Relaxed structures: I-42d ZnGeAs2(110) on Fd-3m Si(110)

1 cell of ZnGeAs2(110) on 2 of Si(110), with [1-1-1] along [1-1-2]; the film is strained by −2.7% and −4.0% in the plane and +2.0% along its normal. The learned potential PET-MAD placed the film on the substrate, for up to three pairs of terminations. DFT then relaxed up to 6 Å on each side of the interface, with the rest of the substrate held and the rest of the film rigid, and the same atoms of each slab alone.

The interface (24 As, 12 Ge, 4 H, 48 Si and 12 Zn atoms), relaxed in r2SCAN+rVV10:
100
Lattice="3.8403 5.431 0 -3.8403 5.431 0 0 0 60.48" pbc="T T F"
H 0.008 2.223 6.693
H -1.909 4.58 6.693
H 1.932 4.58 6.693
H 0.008 7.654 6.693
Si 0.008 1.355 7.909
Si -1.913 5.451 7.908
Si 1.927 5.451 7.908
Si 0.008 6.786 7.909
Si 0.006 2.723 9.809
Si -1.913 4.077 9.807
Si 1.927 4.077 9.807
Si 0.006 8.154 9.809
Si 0.004 1.359 11.721
Si -1.918 5.435 11.723
Si 1.922 5.435 11.723
Si 0.004 6.79 11.721
Si 0 2.716 13.636
Si -1.92 4.073 13.636
Si 1.92 4.073 13.636
Si 0 8.146 13.636
Si 0 1.358 15.556
Si -1.92 5.431 15.556
Si 1.92 5.431 15.556
Si 0 6.789 15.556
Si 0 2.716 17.476
Si -1.92 4.073 17.476
Si 1.92 4.073 17.476
Si 0 8.146 17.476
Si 0 1.358 19.396
Si -1.92 5.431 19.396
Si 1.92 5.431 19.396
Si 0 6.789 19.396
Si 0 2.716 21.317
Si -1.92 4.073 21.317
Si 1.92 4.073 21.317
Si 0 8.146 21.317
Si 0 1.358 23.237
Si -1.92 5.431 23.237
Si 1.92 5.431 23.237
Si 0 6.789 23.237
Si -0.005 8.149 25.143
Si -0.002 2.714 25.159
Si -1.924 4.071 25.166
Si 1.918 4.072 25.156
Si -0.008 1.338 27.071
Si -1.907 5.438 27.093
Si 1.896 5.435 27.073
Si -0.002 6.806 27.057
Si 0.004 2.715 28.978
Si -1.968 4.008 28.973
Si 1.95 4.034 28.954
Si -0.023 8.091 29.001
Ge -0.058 1.265 30.899
Zn 0.056 6.757 30.911
As 1.895 5.243 30.971
As -1.894 5.318 30.974
As 0.007 2.506 32.978
Ge -1.937 3.892 32.981
Zn 1.911 3.947 33.001
As -0.034 7.934 33.018
Zn -0.015 1.22 35.032
As -1.939 5.224 35.006
As 1.914 5.228 35.048
Ge -0.009 6.632 35.042
As -0.017 2.519 37.078
Zn -1.936 3.927 37.071
Ge 1.909 3.918 37.074
As -0.009 7.942 37.066
Ge -0.01 1.203 39.108
As -1.929 5.226 39.118
As 1.906 5.233 39.105
Zn -0.014 6.639 39.114
As -0.009 2.511 41.145
Zn 1.904 3.927 41.15
Ge -1.931 3.917 41.153
As -0.017 7.95 41.157
Zn -0.014 1.208 43.193
As -1.935 5.233 43.184
As 1.911 5.226 43.197
Ge -0.01 6.634 43.187
As -0.017 2.519 45.237
Zn -1.936 3.927 45.229
Ge 1.909 3.918 45.232
As -0.009 7.942 45.224
Ge -0.01 1.203 47.267
As -1.929 5.226 47.277
As 1.906 5.233 47.263
Zn -0.014 6.639 47.272
As -0.017 2.503 49.337
Ge -1.947 3.917 49.296
Zn 1.918 3.906 49.276
As -0.011 7.912 49.314
As -1.956 5.245 51.31
As 1.984 5.207 51.329
Ge 0.029 6.589 51.373
Zn 0.004 1.315 51.528
Zn -1.873 3.526 52.962
Ge 1.804 3.46 52.963
As -0.044 7.714 53.528
As -0.011 2.323 53.812

The strained slab of I-42d ZnGeAs2(110) alone (24 As, 12 Ge and 12 Zn atoms), relaxed in r2SCAN+rVV10:
48
Lattice="3.8403 5.431 0 -3.8403 5.431 0 0 0 38.4" pbc="T T F"
As 1.903 5.049 7.535
As -1.971 4.981 7.854
Ge -0.126 0.743 8.405
Zn 0.036 6.218 8.424
Zn 1.944 4.05 9.836
As 0.077 2.498 10.025
Ge -1.896 3.862 10.003
As -0.039 7.95 10.063
As -1.938 5.186 12.044
As 1.896 5.216 12.028
Zn -0.001 1.188 12.089
Ge -0.036 6.626 12.08
As -0.02 2.517 14.107
Zn -1.939 3.925 14.099
Ge 1.906 3.916 14.102
As -0.012 7.94 14.094
Ge -0.013 1.201 16.137
As -1.932 5.224 16.147
As 1.903 5.231 16.133
Zn -0.017 6.637 16.142
As -0.012 2.509 18.174
Ge -1.934 3.916 18.181
Zn 1.901 3.925 18.178
As -0.02 7.948 18.186
Zn -0.017 1.206 20.221
As -1.938 5.231 20.212
As 1.908 5.224 20.226
Ge -0.013 6.632 20.216
As -0.02 2.517 22.265
Zn -1.939 3.925 22.257
Ge 1.906 3.916 22.261
As -0.012 7.94 22.253
Ge -0.013 1.201 24.295
As -1.932 5.224 24.305
As 1.903 5.231 24.292
Zn -0.017 6.637 24.301
Ge -1.95 3.915 26.325
Zn 1.915 3.904 26.304
As -0.014 7.91 26.342
As -0.02 2.501 26.366
As -1.958 5.243 28.338
As 1.981 5.205 28.357
Ge 0.026 6.587 28.401
Zn 0.001 1.313 28.556
Zn -1.876 3.524 29.99
Ge 1.801 3.458 29.992
As -0.047 7.712 30.556
As -0.013 2.321 30.841
